Relaxed surfaces of CoRu7 (P-6m2)

Miller indices refer to the conventional cell with roughly a = 5.4 Å, c = 4.2 Å. A slab's termination, or an adsorbate's site, needn't be the most stable one. Unless it was free, the lattice is the bulk crystal's, which may come from another functional.

A (0001) slab with CO added as an adsorbate (CCo8ORu56), relaxed in RPBE with the first 32 atoms held:
66
Lattice="5.424 9.3905 0 -5.424 9.3905 0 0 0 20.8279" pbc="T T F"
Ru 0 3.13 6.037
Ru -1.367 5.473 6.027
Ru 1.367 5.473 6.027
Ru -2.712 7.825 6.037
Ru 0 7.84 6.027
Ru 2.712 7.825 6.037
Ru -4.079 10.168 6.027
Ru -1.345 10.168 6.027
Ru 1.345 10.168 6.027
Ru 4.079 10.168 6.027
Ru -2.712 12.535 6.027
Ru 0 12.52 6.037
Ru 2.712 12.535 6.027
Ru -1.367 14.864 6.027
Ru 1.367 14.864 6.027
Ru 0 17.23 6.027
Co 0 0 8.096
Co -2.712 4.696 8.096
Ru 0 4.7 8.096
Co 2.712 4.696 8.096
Ru -1.351 7.041 8.096
Ru 1.351 7.041 8.096
Ru -2.712 9.395 8.096
Co 0 9.391 8.096
Ru 2.712 9.395 8.096
Ru -4.063 11.737 8.096
Ru -1.361 11.737 8.096
Ru 1.361 11.737 8.096
Ru 4.063 11.737 8.096
Ru 0 14.09 8.096
Ru -1.351 16.432 8.096
Ru 1.351 16.432 8.096
Ru 0.004 3.13 10.238
Ru 1.394 5.46 10.25
Ru -2.712 7.819 10.215
Ru 2.712 7.826 10.224
Ru -0.007 7.872 10.249
Ru -4.109 10.162 10.225
Ru -1.315 10.162 10.225
Ru -0.003 12.52 10.238
Ru -2.712 12.56 10.244
Ru -1.394 14.85 10.25
Ru 0.007 17.263 10.249
Ru -1.392 5.461 10.26
Ru 1.319 10.149 10.256
Ru 4.105 10.149 10.256
Ru 2.712 12.567 10.253
Ru 1.392 14.852 10.26
Co -2.712 4.701 12.284
Ru 0.009 4.719 12.312
Co 2.712 4.694 12.278
Ru -1.321 7.016 12.315
Ru 1.331 7.032 12.313
Co 0.018 9.391 12.281
Ru 2.712 9.413 12.314
Co 5.406 9.391 12.282
Ru -4.062 11.738 12.309
Ru -1.362 11.738 12.309
Ru 1.379 11.721 12.315
Ru 4.045 11.721 12.315
Ru -0.009 14.109 12.312
Ru -1.331 16.423 12.313
Ru 1.321 16.407 12.315
Ru -2.712 9.399 12.456
C -2.71 9.392 14.348
O -2.708 9.389 15.514

A (0001) slab with CO added as an adsorbate (CCo8ORu56), relaxed in RPBE with the first 32 atoms held:
66
Lattice="5.424 9.3905 0 -5.424 9.3905 0 0 0 20.8279" pbc="T T F"
Ru 0 4.718 6.026
Ru -1.332 7.03 6.026
Ru 1.332 7.03 6.026
Ru -2.712 9.414 6.026
Ru 2.712 9.414 6.026
Ru -4.044 11.725 6.026
Ru -1.38 11.725 6.026
Ru 1.38 11.725 6.026
Ru 4.044 11.725 6.026
Ru 0 14.109 6.026
Ru -1.332 16.42 6.026
Ru 1.332 16.42 6.026
Co 0 0.001 6.06
Co -2.712 4.696 6.06
Co 2.712 4.696 6.06
Co 0 9.391 6.06
Ru 0 3.128 8.096
Ru -1.392 5.456 8.096
Ru 1.392 5.456 8.096
Ru -2.712 7.824 8.096
Ru 2.712 7.824 8.096
Ru 0 7.869 8.096
Ru -4.104 10.151 8.096
Ru -1.32 10.151 8.096
Ru 1.32 10.151 8.096
Ru 4.104 10.151 8.096
Ru 0 12.519 8.096
Ru -2.712 12.564 8.096
Ru 2.712 12.564 8.096
Ru -1.392 14.846 8.096
Ru 1.392 14.846 8.096
Ru 0 17.26 8.096
Co -2.712 4.694 10.244
Ru 0.009 4.689 10.241
Co 2.712 4.701 10.222
Ru -1.357 7.037 10.242
Ru -2.712 9.39 10.238
Ru 2.712 9.384 10.244
Ru -4.065 11.729 10.232
Ru -1.359 11.729 10.232
Ru 1.363 11.742 10.25
Ru 4.061 11.743 10.25
Ru -0.01 14.079 10.241
Ru 1.357 16.427 10.242
Ru 1.358 7.035 10.25
Co -5.414 9.393 10.259
Co -0.01 9.393 10.259
Ru -1.358 16.426 10.25
Ru -0.014 3.124 12.302
Ru -1.367 5.465 12.307
Ru 1.356 5.483 12.308
Ru -2.712 7.824 12.302
Ru -0.002 7.834 12.304
Ru 2.712 7.825 12.305
Ru -4.115 10.138 12.298
Ru -1.309 10.138 12.298
Ru 1.339 10.163 12.307
Ru 4.085 10.163 12.307
Ru 0.014 12.515 12.302
Ru 2.712 12.536 12.312
Ru -1.357 14.874 12.308
Ru 1.367 14.855 12.307
Ru 0.002 17.225 12.304
Ru -2.712 12.552 12.48
C -2.707 12.472 14.364
O -2.702 12.422 15.528

A (0001) slab with CO added as an adsorbate (CCo8ORu56), relaxed in RPBE with the first 32 atoms held:
66
Lattice="5.424 9.3905 0 -5.424 9.3905 0 0 0 20.8279" pbc="T T F"
Ru 0 3.13 6.037
Ru -1.367 5.473 6.027
Ru 1.367 5.473 6.027
Ru -2.712 7.825 6.037
Ru 0 7.84 6.027
Ru 2.712 7.825 6.037
Ru -4.079 10.168 6.027
Ru -1.345 10.168 6.027
Ru 1.345 10.168 6.027
Ru 4.079 10.168 6.027
Ru -2.712 12.535 6.027
Ru 0 12.52 6.037
Ru 2.712 12.535 6.027
Ru -1.367 14.864 6.027
Ru 1.367 14.864 6.027
Ru 0 17.23 6.027
Co 0 0 8.096
Co -2.712 4.696 8.096
Ru 0 4.7 8.096
Co 2.712 4.696 8.096
Ru -1.351 7.041 8.096
Ru 1.351 7.041 8.096
Ru -2.712 9.395 8.096
Co 0 9.391 8.096
Ru 2.712 9.395 8.096
Ru -4.063 11.737 8.096
Ru -1.361 11.737 8.096
Ru 1.361 11.737 8.096
Ru 4.063 11.737 8.096
Ru 0 14.09 8.096
Ru -1.351 16.432 8.096
Ru 1.351 16.432 8.096
Ru 0 3.128 10.225
Ru -1.391 5.459 10.249
Ru 1.39 5.459 10.249
Ru -2.714 7.826 10.225
Ru 2.713 7.826 10.225
Ru 0 7.865 10.25
Ru 0 12.521 10.225
Ru -4.101 10.155 10.255
Ru -1.322 10.15 10.255
Ru 1.321 10.15 10.255
Ru 4.101 10.155 10.255
Ru -2.715 12.563 10.256
Ru 2.715 12.563 10.256
Ru -1.394 14.851 10.255
Ru 1.393 14.851 10.255
Ru 0 17.255 10.256
Co -2.709 4.698 12.28
Ru -0.002 4.718 12.318
Co 2.709 4.698 12.28
Ru -1.338 7.032 12.318
Ru 1.337 7.033 12.319
Ru -2.676 9.424 12.315
Co 0 9.389 12.28
Ru 2.674 9.423 12.315
Ru -1.38 11.725 12.316
Ru 1.379 11.725 12.316
Ru -4.022 11.755 12.316
Ru 4.021 11.754 12.316
Ru -0.001 14.114 12.316
Ru -1.347 16.385 12.315
Ru 1.345 16.387 12.316
Co -0.001 0.002 12.413
C -5.419 9.395 14.159
O -5.413 9.395 15.324
